Relaxed surfaces of B2O3 (Cmc21)

Miller indices refer to the conventional cell with roughly a = 7.8 Å, b = 4.6 Å, c = 4.1 Å. A slab's termination, or an adsorbate's site, needn't be the most stable one. Unless it was free, the lattice is the bulk crystal's, which may come from another functional.

A (010) slab (20 B and 30 O atoms), relaxed in r2SCAN:
50
Lattice="4.1323 0 0 0 7.8087 0 0 0 23.5188" pbc="T T F"
O 0.37 2.29 6.635
O 0.37 5.519 6.635
O 2.15 3.904 6.671
B 1.611 2.682 6.916
B 1.611 5.126 6.916
O 4.037 0 7.119
B 3.878 1.323 7.491
B 3.878 6.485 7.491
O 2.408 1.741 7.684
O 2.408 6.068 7.684
O 0.343 1.597 8.926
O 0.343 6.211 8.926
B 1.787 1.289 9.027
B 1.787 6.52 9.027
O 2.121 0 9.354
O 0.015 3.904 9.442
B 3.872 2.604 9.864
B 3.872 5.205 9.864
O 2.416 2.269 10.005
O 2.416 5.54 10.005
O 0.35 2.286 11.213
O 0.35 5.523 11.213
B 1.803 2.615 11.343
B 1.803 5.193 11.343
O 2.091 3.904 11.742
O 0.025 0 11.777
B 3.869 1.289 12.176
B 3.869 6.52 12.176
O 2.416 1.619 12.306
O 2.416 6.19 12.306
O 0.35 1.636 13.514
O 0.35 6.173 13.514
B 1.806 1.301 13.655
B 1.806 6.508 13.655
O 2.081 0 14.077
O 0.055 3.904 14.165
B 3.854 2.615 14.492
B 3.854 5.193 14.492
O 2.409 2.307 14.593
O 2.409 5.502 14.593
O 0.342 2.163 15.835
O 0.342 5.645 15.835
B 1.812 2.581 16.028
B 1.812 5.228 16.028
O 1.971 3.904 16.399
B 3.678 1.222 16.602
B 3.678 6.587 16.602
O 0.084 0 16.848
O 2.436 1.615 16.884
O 2.436 6.194 16.884

A (110) slab (12 B and 18 O atoms), relaxed in r2SCAN:
30
Lattice="4.1323 0 0 0 4.5358 0 0 0 23.8275" pbc="T T F"
O 2.442 1.105 6.658
B 3.689 1.475 6.986
O 0.054 2.718 6.978
O 0.352 0.44 7.566
B 1.815 0.7 7.869
B 3.863 3.664 7.958
O 2.419 3.857 8.239
O 2.016 1.562 8.959
B 1.794 2.897 9.231
O 0.347 3.297 9.283
O 2.412 3.265 10.562
B 3.856 3.637 10.625
O 4.13 0.41 10.944
O 0.344 2.657 11.594
B 3.857 1.32 11.94
B 1.791 2.887 11.888
O 2.411 1.551 12.234
O 2.064 3.797 12.884
B 1.79 0.571 13.203
O 0.345 0.943 13.266
O 2.413 0.91 14.545
B 3.861 1.311 14.597
O 4.082 2.645 14.868
O 0.353 0.351 15.588
B 1.796 0.544 15.869
B 3.881 3.508 15.958
O 2.418 3.768 16.262
O 2.12 1.49 16.85
B 1.623 2.732 16.841
O 0.376 3.102 17.17

A (100) slab (12 B and 18 O atoms), relaxed in r2SCAN:
30
Lattice="4.1323 0 0 0 4.6171 0 0 0 24.255" pbc="T T F"
O 0.421 1.785 6.522
O 2.488 2.832 6.522
B 1.661 1.918 7.073
B 3.727 2.699 7.073
O 2.048 1.218 8.198
O 4.114 3.399 8.198
B 1.799 1.567 9.512
B 3.865 3.05 9.512
O 0.351 1.711 9.868
O 2.418 2.907 9.868
O 2.419 0.596 10.476
O 0.353 4.021 10.476
B 3.864 0.736 10.833
B 1.798 3.881 10.833
O 4.131 1.121 12.128
O 2.065 3.496 12.128
B 3.864 0.736 13.422
B 1.798 3.881 13.422
O 2.419 0.596 13.779
O 0.353 4.021 13.779
O 0.351 1.711 14.387
O 2.418 2.907 14.387
B 1.799 1.567 14.743
B 3.865 3.05 14.743
O 2.048 1.218 16.057
O 4.114 3.399 16.057
B 1.661 1.918 17.182
B 3.727 2.699 17.182
O 0.421 1.785 17.733
O 2.488 2.832 17.733

A (310) slab (20 B and 30 O atoms), relaxed in r2SCAN:
50
Lattice="4.1323 0 0 0 7.9504 0 0 0 25.6862" pbc="T T F"
O 2.485 7.362 6.577
O 0.417 6.474 7.126
B 3.721 7.541 7.124
B 1.657 6.88 7.527
O 4.107 0.776 7.717
O 2.042 6.876 8.849
O 2.444 3.566 8.913
B 3.85 1.171 9.017
O 0.355 2.519 9.314
O 2.418 1.23 9.411
B 3.693 3.709 9.382
B 1.807 2.605 9.744
B 1.802 7.862 9.794
O 0.355 0.221 10.032
O 0.059 4.766 10.039
O 1.992 2.809 11.126
O 2.424 7.489 11.116
B 3.878 5.126 11.355
B 3.868 7.793 11.351
O 2.425 5.156 11.686
O 0.359 6.447 11.692
B 1.789 3.808 12.045
B 1.807 6.491 12.067
O 0.008 0.802 12.3
O 0.354 4.139 12.318
O 2.42 3.437 13.368
O 2.074 6.774 13.386
B 3.873 1.085 13.619
B 3.855 3.768 13.641
O 2.425 1.129 13.994
O 0.359 2.42 14
B 1.812 2.449 14.332
B 1.802 7.734 14.335
O 0.358 0.087 14.571
O 4.058 4.767 14.56
O 2.125 2.809 15.648
O 2.421 7.355 15.654
B 3.874 4.971 15.942
B 3.869 7.664 15.892
B 1.627 3.867 16.304
O 0.352 6.346 16.276
O 2.421 5.057 16.372
B 1.784 6.405 16.669
O 4.109 0.7 16.838
O 0.378 4.01 16.774
O 2.04 6.8 17.97
B 3.723 0.696 18.16
B 1.655 0.035 18.563
O 2.483 1.102 18.56
O 0.419 0.214 19.109
